Relaxed structures: Pnma TiSi(001) on Fm-3m Yb(111)

1 cell of TiSi(001) on 2 of Yb(111), with [010] along [10-1]; the film is strained by +4.3% and +0.8% in the plane and −1.1% along its normal. The learned potential PET-MAD placed the film on the substrate, for up to three pairs of terminations. DFT then relaxed up to 6 Å on each side of the interface, with the rest of the substrate held and the rest of the film rigid, and the same atoms of each slab alone.

The interface (10 Si, 10 Ti and 8 Yb atoms), relaxed in r2SCAN+rVV10:
28
Lattice="3.7827 0 0 0 6.5518 0 0 0 35.84" pbc="T T F"
Yb 3.781 0.013 6.529
Yb 1.89 3.289 6.529
Yb 1.893 1.096 9.689
Yb 0.002 4.372 9.689
Yb 1.888 5.373 12.581
Yb 3.78 2.153 12.84
Yb 3.775 6.115 15.543
Yb 1.883 2.974 16.123
Si 1.882 5.746 17.841
Ti 3.773 0.992 18.141
Si 1.881 2.587 19.001
Ti 3.773 4.438 19.086
Ti 1.881 0.202 20.378
Si 3.772 2.046 20.506
Si 3.772 5.309 21.485
Ti 1.881 3.501 21.555
Ti 3.772 1.117 22.884
Si 1.881 5.866 22.922
Si 1.881 2.589 23.966
Ti 3.771 4.401 24.027
Ti 1.881 0.213 25.333
Si 3.771 2.026 25.367
Ti 1.879 3.509 26.447
Si 3.771 5.322 26.426
Ti 3.771 1.175 27.767
Si 1.88 5.875 27.949
Ti 3.77 4.2 28.77
Si 1.879 2.533 28.857

The slab of Fm-3m Yb(111) alone (8 Yb atoms), relaxed in r2SCAN+rVV10:
8
Lattice="3.7827 0 0 0 6.5518 0 0 0 23.04" pbc="T T F"
Yb 3.781 0.013 6.754
Yb 1.89 3.289 6.754
Yb 1.893 1.096 9.913
Yb 0.002 4.372 9.913
Yb 0.002 2.177 12.868
Yb 1.893 5.453 12.868
Yb 0.002 0.006 15.75
Yb 1.894 3.282 15.75

The strained slab of Pnma TiSi(001) alone (10 Si and 10 Ti atoms), relaxed in r2SCAN+rVV10:
20
Lattice="3.7827 0 0 0 6.5518 0 0 0 24" pbc="T T F"
Si 1.876 5.785 6.573
Ti 3.767 0.881 6.657
Si 1.876 2.518 7.475
Ti 3.767 4.422 7.685
Ti 1.876 0.222 8.999
Si 3.767 2.027 9.018
Ti 1.876 3.477 10.072
Si 3.768 5.282 10.067
Ti 3.767 1.098 11.427
Si 1.876 5.838 11.479
Si 1.876 2.562 12.523
Ti 3.767 4.374 12.585
Ti 1.876 0.186 13.891
Si 3.767 1.999 13.925
Ti 1.875 3.482 15.004
Si 3.766 5.295 14.984
Ti 3.767 1.147 16.324
Si 1.876 5.847 16.507
Ti 3.766 4.173 17.328
Si 1.875 2.505 17.414
